Relaxed structures from a DFT study of these cases:
- an O vacancy with added F near the interface of orthorhombic Hf0.5Zr0.5O2(100) on amorphous SiO2
- an O vacancy near the interface of orthorhombic Hf0.5Zr0.5O2(100) on amorphous SiO2

They can include metastable forms and reference structures, such as a clean host or a free molecule. Learned potentials proposed many of the starting structures, and made any amorphous part.

A periodic cell (FHf25O174Si37Zr25, charge -1), relaxed in r2SCAN:
262
Lattice="11.3069 0 0 0.0483 11.343 0 0 0 25.8547" pbc="T T T"
O 11.163 10.326 -0.002
O 2.844 6.068 0.066
O 6.696 1.103 0.175
O 4.928 7.7 0.21
O 9.278 1.887 0.262
O 0.339 6.809 0.283
O 7.254 8.857 0.252
O 2.407 10.95 0.336
O 4.877 4.153 0.388
Zr 9.121 4.12 0.929
Zr 2.408 1.856 0.977
Hf 1.114 5.023 0.958
Hf 3.53 9.33 1.004
Zr 11.275 8.644 1.139
Zr 4.611 5.891 1.232
Hf 5.897 2.807 1.35
Zr 6.816 10.713 1.256
Hf 10.449 0.636 1.427
Hf 8.223 7.406 1.38
O 8.784 10.753 1.73
O 4.246 1.633 1.804
O 10.921 3.697 1.824
O 6.569 6.216 1.835
O 1.846 8.465 1.845
O 7.675 3.339 2.416
O 5.307 10.102 2.387
O 0.915 1.101 2.472
O 2.013 3.41 2.484
O 9.909 7.945 2.532
O 3.154 5.59 2.581
O 8.881 5.625 2.578
O 4.146 7.928 2.636
O 6.478 1.036 2.747
O 11.029 10.251 2.667
O 0.684 6.144 2.919
O 5.274 4.048 3.007
O 7.479 8.681 2.961
O 2.998 10.76 3.012
O 9.767 1.64 3.102
Zr 4.59 0.531 3.618
Zr 0.248 2.87 3.622
Zr 7.043 5.136 3.63
Zr 2.409 7.351 3.591
Zr 9.261 9.712 3.702
Hf 5.637 8.607 3.94
Hf 7.935 1.833 4.013
Hf 3.418 4.1 3.994
Hf 10.29 6.324 4.001
Hf 1.247 10.903 3.973
O 3.496 2.013 4.465
O 10.322 4.265 4.512
O 5.807 6.548 4.454
O 1.239 8.809 4.48
O 8.089 11.116 4.518
O 0.5 1.299 5.037
O 9.567 8.108 5.042
O 5.063 10.351 5.02
O 7.288 3.578 5.054
O 2.755 5.831 5.086
O 1.672 3.575 5.24
O 8.459 5.85 5.213
O 6.178 1.312 5.337
O 3.934 8.103 5.251
O 10.711 10.398 5.265
O 4.675 4.27 5.715
O 0.184 6.539 5.705
O 6.954 8.822 5.663
O 2.474 11.098 5.708
O 9.163 2.034 5.756
Zr 2.307 1.823 6.288
Zr 9.102 4.103 6.295
Zr 4.572 6.363 6.271
Zr 0.072 8.647 6.264
Zr 6.853 10.902 6.283
Hf 10.365 0.65 6.61
Hf 1.361 5.153 6.649
Hf 8.117 7.444 6.584
Hf 3.65 9.696 6.606
Hf 5.855 2.901 6.659
O 6.427 6.245 7.102
O 1.925 8.575 7.122
O 4.139 1.754 7.185
O 10.948 3.994 7.164
O 8.681 10.845 7.166
O 0.826 1.144 7.601
O 9.89 7.97 7.633
O 7.623 3.451 7.723
O 3.14 5.679 7.682
O 5.402 10.252 7.651
O 8.778 5.707 7.843
O 11.037 10.234 7.83
O 1.995 3.41 7.942
O 4.278 7.998 7.862
O 6.534 1.176 7.982
O 0.751 6.283 8.341
O 7.511 8.581 8.32
O 9.766 1.766 8.426
O 5.237 3.97 8.425
O 3.063 10.831 8.377
Zr 6.943 5.238 8.919
Zr 2.507 7.452 8.885
Zr 9.216 9.758 8.89
Zr 4.752 0.661 8.965
Zr 0.181 2.901 8.958
Hf 1.219 10.84 9.15
Hf 10.211 6.441 9.182
Hf 5.699 8.724 9.291
Hf 7.934 1.948 9.359
Hf 3.424 4.057 9.358
O 1.203 8.783 9.65
O 5.697 6.629 9.685
O 10.309 4.373 9.824
O 3.529 1.986 9.989
O 8.277 11.293 9.966
O 0.641 1.228 10.113
O 9.606 8.175 10.23
O 5.168 10.485 10.247
O 2.729 5.844 10.26
O 7.307 3.725 10.425
O 8.413 5.996 10.409
O 10.711 10.405 10.376
O 6.19 1.481 10.642
O 1.601 3.565 10.634
O 3.894 8.228 10.556
O 7.024 8.965 10.939
O 11.309 6.563 11.021
O 4.663 4.313 11.057
O 2.257 10.843 11.143
O 9.17 2.223 11.155
Zr 2.189 1.566 11.526
Zr 9.054 4.3 11.514
Zr 4.455 6.426 11.462
Zr 0.134 8.689 11.46
Hf 10.004 0.431 11.692
Zr 6.741 10.98 11.688
Hf 8.238 7.575 11.841
Hf 1.232 5.286 11.868
Hf 5.925 3.075 12.133
O 6.387 6.379 12.167
O 1.828 8.233 12.296
Hf 3.34 9.522 12.361
O 10.878 3.998 12.534
O 0.288 1.494 12.616
O 8.464 11.136 12.599
O 3.002 5.837 12.846
O 9.894 8.197 12.876
O 3.479 0.998 12.98
O 8.797 5.829 13.012
O 10.962 10.345 12.974
O 5.173 10.399 13.1
O 6.088 1.287 13.151
O 4.625 7.756 13.208
O 1.921 3.292 13.269
O 7.48 3.827 13.259
Si 0.308 2.881 13.431
O 7.29 8.309 13.52
O 4.557 3.456 13.587
Si 6.119 7.246 13.586
Si 4.801 0.514 13.801
O 0.796 5.862 13.792
Si 10.321 9.278 14.042
Si 7.856 5.17 14.189
O 2.68 9.872 14.21
Si 2.272 6.148 14.346
Si 3.184 3.534 14.395
O 6.525 6.044 14.639
O 0.293 8.714 14.83
O 11.109 2.668 14.893
O 9.15 9.54 15.117
O 2.903 4.909 15.184
O 2.526 7.465 15.214
Si 1.847 8.948 15.241
O 4.758 0.651 15.423
O 2.901 2.372 15.481
O 8.742 4.987 15.522
O 0.455 0.271 16.058
Si 11.151 1.743 16.227
Si 4.118 1.82 16.39
O 9.538 7.342 16.52
O 9.59 1.567 16.595
O 5.135 3.086 16.574
Si 9.182 8.934 16.646
Si 9.467 5.747 16.79
O 1.752 9.53 16.758
O 10.866 4.991 17.114
O 0.636 2.627 17.315
O 10.358 9.787 17.345
Si 0.527 10.477 17.273
O 7.556 2.895 17.434
O 7.755 9.113 17.44
Si 6.107 3.452 17.823
O 3.639 1.399 17.88
Si 8.828 2.057 17.928
Si 11.174 3.77 18.169
O 6.159 5.026 18.211
O 8.675 5.487 18.155
O 0.777 11.334 18.622
O 9.826 3.039 18.74
O 8.407 0.754 18.759
Si 7.077 8.853 18.927
O 5.602 2.597 19.094
Si 7.381 5.73 19.055
F 0.483 8.735 19.068
O 5.475 9.013 19.196
O 7.32 7.306 19.28
Si 4.234 1.778 19.364
O 0.764 4.173 19.41
O 1.285 6.712 19.718
O 7.811 9.854 19.962
O 4.602 0.407 20.097
Si 8.679 11.209 20.091
O 3.106 8.266 20.192
Si 0.486 11.047 20.206
Si 1.433 8.287 20.349
O 3.347 2.633 20.425
O 10.198 10.8 20.356
O 7.537 5.014 20.492
Si 1.161 5.327 20.454
Si 4.603 8.637 20.548
O 1.466 9.948 20.8
O 5.097 4.397 21.128
O 2.584 4.995 21.129
O 0.775 0.987 21.161
O 8.102 0.789 21.298
O 5.316 7.391 21.335
Si 3.629 3.866 21.477
Si 4.549 0.052 21.68
Si 6.581 4.553 21.71
O 0.118 5.381 21.709
O 4.743 9.802 21.693
O 0.641 7.941 21.802
O 7.11 3.123 22.232
O 3.183 0.551 22.337
Si 7.21 1.522 22.391
O 5.755 0.824 22.457
Si 1.616 0.866 22.529
Si 0.311 6.656 22.698
O 6.485 5.678 22.886
Si 5.502 6.981 22.88
O 3.612 3.616 23.101
O 1.454 2.314 23.251
O 4.096 6.717 23.628
O 1.142 11.101 23.627
O 1.561 6.439 23.714
O 10.31 6.738 23.657
O 6.219 8.179 23.747
O 8.021 1.338 23.794
Si 2.642 2.904 24.193
Si 2.792 7.023 24.572
O 3.368 1.744 25.038
O 2.669 8.546 25.12
Si 10.187 6.447 25.245
Si 5.888 8.697 25.221
Si 1.102 11.182 25.217
Si 7.893 1.913 25.266
O 10.706 4.808 25.531
O 7.43 3.425 25.62
O 1.97 3.63 25.554
O 5.221 10.132 25.594
O 0.573 1.292 25.809
O 8.645 5.899 25.82
O 9.67 8.001 25.836

A periodic cell (FHf25O174Si37Zr25, charge -1), relaxed in r2SCAN:
262
Lattice="11.3069 0 0 0.0483 11.343 0 0 0 25.8547" pbc="T T T"
O 9.686 7.999 0.022
O 11.19 10.276 0.044
O 6.729 1.075 0.154
O 2.876 6.013 0.167
O 4.949 7.654 0.242
O 9.301 1.881 0.276
O 0.343 6.785 0.328
O 7.266 8.842 0.265
O 4.873 4.116 0.409
O 2.447 10.923 0.377
Zr 9.113 4.125 0.948
Hf 1.094 4.974 0.943
Zr 2.423 1.848 0.958
Hf 3.56 9.302 1.062
Zr 11.297 8.613 1.202
Zr 4.646 5.841 1.302
Zr 6.834 10.702 1.27
Hf 10.463 0.617 1.44
Hf 5.914 2.78 1.364
Hf 8.233 7.402 1.411
O 8.798 10.741 1.741
O 4.256 1.594 1.78
O 10.919 3.684 1.823
O 6.6 6.192 1.857
O 1.866 8.448 1.884
O 7.694 3.324 2.432
O 2.03 3.419 2.441
O 5.326 10.089 2.407
O 0.939 1.093 2.467
O 8.902 5.612 2.586
O 9.917 7.929 2.572
O 6.488 1.028 2.744
O 3.215 5.591 2.676
O 4.163 7.923 2.665
O 11.037 10.242 2.696
O 0.706 6.126 2.942
O 5.292 4.028 3.01
O 7.489 8.67 2.977
O 3.014 10.728 3.036
O 9.787 1.623 3.111
Zr 4.602 0.514 3.629
Zr 0.267 2.858 3.624
Zr 2.427 7.335 3.632
Zr 7.064 5.12 3.66
Zr 9.272 9.7 3.736
Hf 7.951 1.819 4.027
Hf 3.433 4.084 4.032
Hf 10.313 6.304 4.024
Hf 5.652 8.595 3.971
Hf 1.26 10.889 3.993
O 3.493 1.991 4.457
O 10.333 4.241 4.514
O 5.821 6.534 4.467
O 1.241 8.797 4.503
O 8.09 11.104 4.524
O 0.508 1.289 5.041
O 5.065 10.342 5.039
O 7.298 3.561 5.066
O 2.754 5.82 5.137
O 9.574 8.097 5.068
O 1.681 3.562 5.237
O 8.475 5.833 5.223
O 6.182 1.3 5.335
O 3.943 8.088 5.27
O 10.718 10.388 5.286
O 4.686 4.254 5.723
O 0.186 6.524 5.727
O 6.964 8.813 5.679
O 2.474 11.084 5.726
O 9.168 2.015 5.764
Zr 2.307 1.807 6.303
Zr 9.112 4.087 6.313
Zr 4.576 6.353 6.302
Zr 0.075 8.638 6.292
Zr 6.857 10.896 6.303
Hf 10.368 0.637 6.632
Hf 8.129 7.43 6.605
Hf 3.652 9.684 6.63
Hf 5.863 2.881 6.676
Hf 1.369 5.139 6.675
O 6.438 6.229 7.107
O 1.927 8.561 7.139
O 4.141 1.732 7.187
O 10.957 3.97 7.165
O 8.685 10.829 7.171
O 0.832 1.132 7.619
O 7.631 3.434 7.727
O 3.15 5.661 7.711
O 9.899 7.957 7.658
O 5.408 10.238 7.67
O 8.79 5.694 7.849
O 1.998 3.397 7.944
O 4.279 7.984 7.872
O 11.034 10.227 7.856
O 6.531 1.166 7.983
O 7.519 8.562 8.328
O 9.768 1.751 8.431
O 5.241 3.953 8.426
O 0.755 6.266 8.358
O 3.059 10.813 8.39
Zr 6.954 5.222 8.929
Zr 2.499 7.45 8.91
Zr 9.214 9.748 8.918
Zr 4.751 0.646 8.983
Zr 0.182 2.891 8.974
Hf 10.214 6.439 9.207
Hf 1.217 10.829 9.183
Hf 5.708 8.708 9.304
Hf 7.94 1.923 9.372
Hf 3.426 4.053 9.363
O 5.702 6.61 9.683
O 1.193 8.778 9.674
O 10.307 4.363 9.818
O 8.24 11.267 9.946
O 3.523 1.976 9.987
O 0.623 1.226 10.144
O 2.729 5.837 10.274
O 9.61 8.173 10.259
O 5.139 10.462 10.269
O 7.308 3.702 10.418
O 8.415 5.986 10.409
O 10.706 10.403 10.415
O 3.9 8.204 10.542
O 6.178 1.46 10.642
O 1.605 3.562 10.634
O 7.027 8.952 10.94
O 11.302 6.558 11.042
O 4.662 4.3 11.057
O 2.257 10.853 11.142
O 9.178 2.201 11.158
Zr 2.186 1.577 11.538
Zr 9.049 4.285 11.511
Zr 4.469 6.408 11.467
Zr 0.122 8.688 11.526
Zr 6.748 10.961 11.697
Hf 10.038 0.422 11.753
Hf 1.245 5.294 11.877
Hf 8.255 7.57 11.87
Hf 5.908 3.046 12.132
O 6.398 6.383 12.165
O 1.852 8.22 12.275
Hf 3.374 9.511 12.299
O 10.887 4.008 12.512
O 8.46 11.144 12.598
O 0.295 1.503 12.677
O 3.027 5.823 12.857
O 9.89 8.189 12.93
O 3.498 1.022 12.961
O 8.791 5.81 13.002
O 10.935 10.326 13.027
O 5.175 10.394 13.089
O 6.094 1.275 13.165
O 7.462 3.813 13.218
O 4.634 7.758 13.187
O 1.922 3.312 13.269
Si 0.307 2.917 13.445
O 7.29 8.319 13.52
O 4.557 3.452 13.596
Si 6.124 7.253 13.586
Si 4.799 0.501 13.797
O 0.82 5.872 13.797
Si 10.304 9.256 14.147
O 2.726 9.88 14.14
Si 7.831 5.145 14.161
Si 3.184 3.533 14.402
Si 2.299 6.149 14.351
O 6.515 6.033 14.624
O 0.364 8.696 14.803
O 11.079 2.795 14.91
O 2.907 4.905 15.2
O 2.591 7.472 15.201
Si 1.91 8.957 15.179
O 9.226 9.554 15.269
O 4.729 0.635 15.418
O 2.859 2.357 15.468
O 8.711 4.876 15.471
O 0.547 0.434 15.959
Si 11.142 1.845 16.222
O 9.474 7.301 16.189
Si 4.08 1.802 16.372
O 5.061 3.099 16.523
O 9.594 1.594 16.616
Si 9.394 5.779 16.671
O 1.875 9.629 16.665
Si 9.283 8.837 16.892
O 10.793 5.05 17.071
Si 0.65 10.602 17.112
O 7.503 3.03 17.302
O 7.673 9.217 17.348
O 10.552 9.879 17.272
O 0.588 2.712 17.356
Si 6.043 3.524 17.739
O 3.64 1.381 17.877
Si 8.729 2.16 17.855
O 8.556 5.585 18.025
Si 11.072 3.865 18.143
O 6.043 5.096 18.122
F 9.534 8.155 18.423
O 0.913 0.057 18.504
O 8.1 0.935 18.68
O 9.73 3.121 18.712
Si 7.062 8.932 18.834
Si 7.278 5.818 18.938
O 5.562 2.686 19.039
O 7.106 7.366 19.223
O 5.45 9.157 19.205
Si 4.231 1.825 19.341
O 0.647 4.376 19.369
O 1.342 6.931 19.715
O 7.801 9.934 19.894
Si 0.348 10.978 19.938
Si 8.467 0.026 19.961
O 0.594 9.406 20.048
O 10.099 11.267 20.063
O 4.657 0.511 20.15
O 3.285 2.662 20.38
O 7.458 5.077 20.367
Si 1.175 5.473 20.39
O 3.105 8.786 20.47
Si 1.573 8.28 20.584
Si 4.718 8.842 20.625
O 2.631 5.096 20.953
O 1.002 0.451 21.138
O 5.088 4.344 21.193
O 7.995 0.838 21.266
Si 3.575 3.899 21.424
O 5.196 7.471 21.361
Si 6.6 4.619 21.647
Si 4.689 0.176 21.737
O 0.187 5.57 21.676
O 5.1 9.958 21.754
O 1.069 7.993 22.111
O 7.267 3.263 22.206
O 3.269 0.43 22.412
Si 7.257 1.668 22.395
O 5.745 1.111 22.529
Si 1.691 0.657 22.562
O 6.511 5.76 22.804
Si 0.459 6.669 22.835
Si 5.482 7.014 22.885
O 3.392 3.658 23.027
O 1.393 2.135 23.163
O 4.113 6.666 23.668
O 10.409 6.806 23.698
O 1.22 10.928 23.68
O 8.086 1.419 23.774
O 6.197 8.194 23.765
O 1.62 6.236 23.861
Si 2.516 2.851 24.129
Si 2.843 6.947 24.666
O 3.314 1.739 24.976
O 2.679 8.479 25.165
Si 7.923 1.913 25.274
Si 10.195 6.457 25.278
Si 5.888 8.671 25.257
Si 1.139 11.108 25.265
O 1.876 3.593 25.483
O 10.688 4.805 25.522
O 7.436 3.416 25.645
O 5.216 10.102 25.629
O 0.593 1.233 25.794
O 8.645 5.908 25.821

A periodic cell (FHf25O174Si37Zr25, charge -1), relaxed in r2SCAN:
262
Lattice="11.3069 0 0 0.0483 11.343 0 0 0 25.8547" pbc="T T T"
O 2.874 6.087 0.012
O 11.194 10.339 0.02
O 6.74 1.133 0.146
O 9.317 1.907 0.212
O 4.96 7.723 0.193
O 7.283 8.884 0.232
O 0.399 6.859 0.259
O 4.908 4.171 0.372
O 2.437 10.963 0.379
Zr 9.165 4.173 0.893
Zr 2.432 1.862 1.008
Hf 1.157 5.066 0.955
Hf 3.572 9.352 1.028
Zr 4.636 5.911 1.211
Zr 11.311 8.663 1.169
Zr 6.842 10.746 1.246
Hf 5.933 2.832 1.343
Hf 10.461 0.658 1.419
Hf 8.252 7.43 1.364
O 8.805 10.777 1.723
O 4.281 1.658 1.81
O 10.957 3.733 1.791
O 6.6 6.228 1.809
O 1.889 8.483 1.851
O 7.707 3.363 2.4
O 5.336 10.117 2.385
O 0.933 1.112 2.466
O 2.033 3.414 2.498
O 3.152 5.596 2.535
O 9.93 7.962 2.537
O 8.912 5.647 2.55
O 4.184 7.929 2.634
O 6.509 1.055 2.733
O 11.043 10.273 2.678
O 0.701 6.173 2.901
O 5.296 4.077 2.993
O 7.504 8.69 2.953
O 3.028 10.779 3.017
O 9.788 1.672 3.084
Zr 4.625 0.547 3.626
Zr 0.265 2.885 3.616
Zr 7.074 5.15 3.616
Zr 2.441 7.362 3.595
Zr 9.281 9.721 3.712
Hf 5.67 8.615 3.944
Hf 7.96 1.851 4.009
Hf 3.441 4.11 3.984
Hf 10.312 6.337 4.001
Hf 1.271 10.914 3.978
O 5.836 6.556 4.446
O 3.524 2.026 4.464
O 10.344 4.278 4.501
O 1.263 8.816 4.477
O 8.114 11.133 4.516
O 0.519 1.308 5.023
O 7.309 3.59 5.042
O 9.591 8.115 5.046
O 5.089 10.357 5.02
O 2.783 5.834 5.064
O 1.693 3.581 5.239
O 8.486 5.857 5.207
O 3.957 8.107 5.246
O 6.197 1.321 5.329
O 10.737 10.402 5.27
O 9.186 2.041 5.749
O 4.696 4.274 5.71
O 0.214 6.544 5.697
O 6.985 8.828 5.662
O 2.499 11.104 5.707
Zr 2.325 1.827 6.289
Zr 9.117 4.108 6.299
Zr 4.595 6.364 6.273
Zr 0.093 8.649 6.273
Zr 6.872 10.911 6.29
Hf 10.379 0.65 6.613
Hf 8.137 7.443 6.594
Hf 3.671 9.696 6.611
Hf 5.866 2.905 6.662
Hf 1.375 5.152 6.653
O 6.45 6.24 7.1
O 1.943 8.58 7.128
O 4.156 1.754 7.188
O 10.962 3.993 7.165
O 8.698 10.841 7.17
O 0.841 1.141 7.585
O 9.913 7.961 7.64
O 7.636 3.448 7.717
O 3.153 5.68 7.668
O 5.424 10.247 7.653
O 11.051 10.23 7.832
O 8.801 5.7 7.853
O 4.298 7.993 7.857
O 6.55 1.171 7.978
O 2.01 3.408 7.95
O 0.762 6.27 8.344
O 7.529 8.568 8.327
O 9.781 1.764 8.423
O 5.248 3.966 8.428
O 3.084 10.826 8.377
Zr 6.96 5.232 8.934
Zr 2.527 7.435 8.895
Zr 9.238 9.74 8.897
Zr 4.77 0.655 8.973
Zr 0.202 2.884 8.962
Hf 10.23 6.426 9.206
Hf 1.242 10.809 9.155
Hf 5.713 8.71 9.303
Hf 7.949 1.934 9.364
Hf 3.439 4.041 9.375
O 5.704 6.614 9.685
O 1.207 8.752 9.654
O 10.344 4.353 9.864
O 3.55 1.976 10.007
O 8.299 11.277 9.973
O 0.674 1.209 10.086
O 9.624 8.157 10.244
O 2.729 5.821 10.259
O 5.181 10.475 10.254
O 7.323 3.708 10.423
O 8.431 5.976 10.42
O 10.729 10.382 10.38
O 3.905 8.216 10.545
O 6.203 1.466 10.637
O 1.608 3.531 10.661
O 7.036 8.946 10.95
O 4.676 4.31 11.062
O 11.319 6.529 11.056
O 2.253 10.818 11.135
O 9.175 2.193 11.155
Zr 2.183 1.539 11.537
Zr 9.066 4.264 11.533
Zr 4.441 6.424 11.47
Zr 0.157 8.668 11.485
Hf 9.995 0.39 11.694
Zr 6.746 10.958 11.699
Hf 1.202 5.216 11.915
Hf 8.258 7.56 11.864
Hf 5.91 3.053 12.129
O 6.384 6.377 12.164
O 1.859 8.232 12.304
Hf 3.346 9.54 12.404
O 0.286 1.446 12.574
O 8.466 11.098 12.614
O 10.827 3.91 12.671
O 2.989 5.79 12.843
O 9.915 8.182 12.908
O 3.473 0.898 12.979
O 8.788 5.806 13.009
O 10.99 10.32 12.98
O 6.088 1.268 13.141
O 5.214 10.37 13.137
O 7.457 3.807 13.25
O 4.623 7.741 13.21
O 1.87 3.228 13.314
Si 0.272 2.749 13.524
O 7.303 8.283 13.542
O 4.497 3.368 13.57
Si 6.119 7.232 13.588
Si 4.816 0.493 13.815
O 0.793 5.836 13.815
Si 10.375 9.263 14.076
Si 7.84 5.145 14.178
O 2.707 9.858 14.246
Si 3.143 3.468 14.418
Si 2.279 6.111 14.352
O 6.511 6.015 14.634
O 0.344 8.68 14.847
O 11.147 2.309 14.963
O 2.889 4.858 15.187
O 2.571 7.43 15.193
O 9.226 9.573 15.156
Si 1.889 8.921 15.289
O 4.788 0.689 15.433
O 2.825 2.294 15.492
O 8.747 4.943 15.489
Si 11.062 1.434 16.372
Si 4.079 1.822 16.393
O 9.544 7.301 16.406
O 0.432 11.331 16.427
O 4.938 3.214 16.524
O 9.436 1.403 16.592
Si 9.455 5.728 16.743
Si 9.204 8.89 16.651
O 1.872 9.403 16.816
O 7.401 3.079 17.078
O 10.817 4.92 17.111
O 7.715 9.051 17.346
O 0.434 2.463 17.434
O 10.315 9.598 17.544
Si 8.528 2.114 17.711
Si 6.01 3.64 17.662
Si 0.621 10.032 17.723
O 3.727 1.377 17.911
O 6.112 5.21 18.071
O 8.642 5.582 18.117
Si 10.954 3.664 18.161
O 7.692 1.005 18.552
O 9.501 3.066 18.595
O 0.793 8.808 18.949
Si 7.1 8.915 18.858
O 0.887 11.199 18.903
O 5.59 2.839 19.007
Si 7.334 5.828 18.987
O 5.498 9.098 19.155
Si 4.352 1.862 19.348
O 7.332 7.392 19.327
O 0.441 4.04 19.498
O 1.496 6.431 19.563
Si 8.25 0.209 19.843
O 9.817 0.514 19.785
O 7.878 9.994 19.791
Si 1.551 7.987 20.049
O 4.864 0.567 20.146
O 3.1 8.499 20.181
Si 11.305 11.323 20.223
O 3.409 2.631 20.428
O 7.412 5.036 20.392
Si 1.022 5.179 20.45
Si 4.644 8.747 20.511
O 4.936 4.608 21.114
F 10.955 10.038 21.072
O 7.731 0.867 21.208
O 0.653 0.956 21.291
O 2.301 4.737 21.302
O 5.278 7.473 21.296
Si 3.584 3.846 21.515
Si 6.461 4.656 21.635
O 11.271 5.581 21.615
O 0.908 7.958 21.584
Si 4.579 0.138 21.689
O 4.821 9.894 21.655
O 3.095 0.482 22.161
O 6.902 3.215 22.197
Si 7.046 1.632 22.417
Si 1.598 0.874 22.574
Si 0.374 6.806 22.608
O 5.612 0.921 22.668
O 6.491 5.78 22.813
Si 5.501 7.071 22.843
O 3.696 3.573 23.131
O 1.507 2.328 23.273
O 1.599 6.532 23.634
O 4.112 6.776 23.596
O 10.413 6.941 23.627
O 8.012 1.473 23.721
O 6.218 8.262 23.715
O 1.201 11.085 23.665
Si 2.7 2.9 24.229
Si 2.814 7.077 24.548
O 3.392 1.713 25.053
O 2.701 8.59 25.119
Si 7.924 1.962 25.235
Si 10.252 6.524 25.203
Si 5.91 8.735 25.212
Si 1.141 11.187 25.255
O 10.757 4.873 25.48
O 7.466 3.469 25.615
O 2.026 3.636 25.577
O 5.243 10.165 25.601
O 0.606 1.305 25.809
O 8.7 5.952 25.77
O 9.715 8.047 25.846
